Relaxed structures: Cu4CdHgBr8

In Cu4CdHgBr8, every Br atom was replaced by Cl or I. Each began in the structure of Cu4CdHgBr8, and the atoms and the lattice relaxed within its symmetry.

Cu4CdHgBr8 (Amm2), relaxed in HSE06 (VASP):
{"group": "Amm2", "cell": {"a": 8.189, "b": 8.186, "c": 11.941}, "sites": [["Br", "4c", 0.2385, 0, 0.3677], ["Br", "4c", 0.2582, 0, 0.8681], ["Br", "4d", 0, 0.241, 0.6308], ["Br", "4e", 0.5, 0.2392, 0.1336], ["Cd", "2a", 0, 0, 0.9996], ["Cu", "8f", 0.249, 0.2493, 0.2499], ["Hg", "2b", 0.5, 0, 0.5004]]}

Cu4CdHgBr8 (Amm2), relaxed in LDA (SIESTA):
{"group": "Amm2", "cell": {"a": 7.861, "b": 7.858, "c": 11.027}, "sites": [["Br", "4c", 0.2148, 0, 0.3744], ["Br", "4c", 0.2791, 0, 0.8737], ["Br", "4d", 0, 0.2201, 0.6245], ["Br", "4e", 0.5, 0.2154, 0.1274], ["Cd", "2a", 0, 0, 0.9996], ["Cu", "8f", 0.2495, 0.2484, 0.25], ["Hg", "2b", 0.5, 0, 0.5003]]}

Cu4CdHgCl8 (Amm2), relaxed in PBEsol (VASP):
{"group": "Amm2", "cell": {"a": 7.465, "b": 7.467, "c": 11.53}, "sites": [["Cd", "2a", 0, 0, 0.9985], ["Cl", "4c", 0.2304, 0, 0.3653], ["Cl", "4c", 0.2601, 0, 0.8636], ["Cl", "4d", 0, 0.2364, 0.6314], ["Cl", "4e", 0.5, 0.2344, 0.1399], ["Cu", "8f", 0.2462, 0.245, 0.25], ["Hg", "2b", 0.5, 0, 0.5014]]}

Cu4CdHgCl8 (Amm2), relaxed in r2SCAN (VASP):
{"group": "Amm2", "cell": {"a": 7.537, "b": 7.532, "c": 11.622}, "sites": [["Cd", "2a", 0, 0, 0.9984], ["Cl", "4c", 0.2305, 0, 0.3663], ["Cl", "4c", 0.2603, 0, 0.8648], ["Cl", "4d", 0, 0.2365, 0.6303], ["Cl", "4e", 0.5, 0.2341, 0.1388], ["Cu", "8f", 0.2465, 0.2445, 0.2499], ["Hg", "2b", 0.5, 0, 0.5014]]}

Cu4CdHgCl8 (Amm2), relaxed in LDA (SIESTA):
{"group": "Amm2", "cell": {"a": 7.415, "b": 7.413, "c": 10.557}, "sites": [["Cd", "2a", 0, 0, 0.9996], ["Cl", "4c", 0.2133, 0, 0.3732], ["Cl", "4c", 0.2795, 0, 0.8729], ["Cl", "4d", 0, 0.219, 0.6247], ["Cl", "4e", 0.5, 0.2148, 0.1292], ["Cu", "8f", 0.2485, 0.2486, 0.25], ["Hg", "2b", 0.5, 0, 0.5003]]}

Cu4CdHgI8 (Amm2), relaxed in PBEsol (VASP):
{"group": "Amm2", "cell": {"a": 8.487, "b": 8.483, "c": 12.328}, "sites": [["Cd", "2a", 0, 0, 0.9995], ["Cu", "8f", 0.2498, 0.2486, 0.25], ["Hg", "2b", 0.5, 0, 0.5006], ["I", "4c", 0.2275, 0, 0.3685], ["I", "4c", 0.2692, 0, 0.8684], ["I", "4d", 0, 0.2302, 0.6304], ["I", "4e", 0.5, 0.2277, 0.1326]]}

Cu4CdHgI8 (Amm2), relaxed in r2SCAN (VASP):
{"group": "Amm2", "cell": {"a": 8.631, "b": 8.629, "c": 12.531}, "sites": [["Cd", "2a", 0, 0, 0.9993], ["Cu", "8f", 0.2502, 0.2477, 0.25], ["Hg", "2b", 0.5, 0, 0.5007], ["I", "4c", 0.2316, 0, 0.3678], ["I", "4c", 0.2651, 0, 0.8675], ["I", "4d", 0, 0.2345, 0.6312], ["I", "4e", 0.5, 0.2318, 0.1334]]}

Cu4CdHgI8 (Amm2), relaxed in LDA (SIESTA):
{"group": "Amm2", "cell": {"a": 8.44, "b": 8.436, "c": 11.911}, "sites": [["Cd", "2a", 0, 0, 0.9998], ["Cu", "8f", 0.2497, 0.2492, 0.25], ["Hg", "2b", 0.5, 0, 0.5003], ["I", "4c", 0.2212, 0, 0.3728], ["I", "4c", 0.2757, 0, 0.8725], ["I", "4d", 0, 0.2239, 0.6265], ["I", "4e", 0.5, 0.2212, 0.1281]]}

Cu4CdHgCl8 (Amm2), held on the lattice of Cu4CdHgBr8, relaxed in HSE06 (VASP):
{"group": "Amm2", "cell": {"a": 8.186, "b": 8.184, "c": 11.935}, "sites": [["Cd", "2a", 0, 0, 0], ["Cl", "4c", 0.2295, 0, 0.8579], ["Cl", "4c", 0.2683, 0, 0.3551], ["Cl", "4d", 0, 0.2309, 0.1416], ["Cl", "4e", 0.5, 0.2304, 0.6456], ["Cu", "8f", 0.2489, 0.2495, 0.2499], ["Hg", "2b", 0.5, 0, 0.5]]}

Cu4CdHgCl8 (Amm2), held on the lattice of Cu4CdHgBr8, relaxed in PBEsol (VASP):
{"group": "Amm2", "cell": {"a": 7.924, "b": 7.921, "c": 11.742}, "sites": [["Cd", "2a", 0, 0, 0.9994], ["Cl", "4c", 0.2346, 0, 0.8546], ["Cl", "4c", 0.2562, 0, 0.3528], ["Cl", "4d", 0, 0.2391, 0.1418], ["Cl", "4e", 0.5, 0.2381, 0.6512], ["Cu", "8f", 0.2481, 0.246, 0.2499], ["Hg", "2b", 0.5, 0, 0.5003]]}

Cu4CdHgCl8 (Amm2), held on the lattice of Cu4CdHgBr8, relaxed in r2SCAN (VASP):
{"group": "Amm2", "cell": {"a": 8.023, "b": 8.028, "c": 11.877}, "sites": [["Cd", "2a", 0, 0, 0.9991], ["Cl", "4c", 0.2341, 0, 0.8556], ["Cl", "4c", 0.2559, 0, 0.3537], ["Cl", "4d", 0, 0.2383, 0.1403], ["Cl", "4e", 0.5, 0.2381, 0.6503], ["Cu", "8f", 0.249, 0.2448, 0.2502], ["Hg", "2b", 0.5, 0, 0.5004]]}

Cu4CdHgCl8 (Amm2), held on the lattice of Cu4CdHgBr8, relaxed in LDA (SIESTA):
{"group": "Amm2", "cell": {"a": 7.862, "b": 7.858, "c": 11.022}, "sites": [["Cd", "2a", 0, 0, 0.9991], ["Cl", "4c", 0.2396, 0, 0.3626], ["Cl", "4c", 0.2512, 0, 0.8605], ["Cl", "4d", 0, 0.2464, 0.6355], ["Cl", "4e", 0.5, 0.242, 0.1414], ["Cu", "8f", 0.2484, 0.2471, 0.25], ["Hg", "2b", 0.5, 0, 0.5008]]}
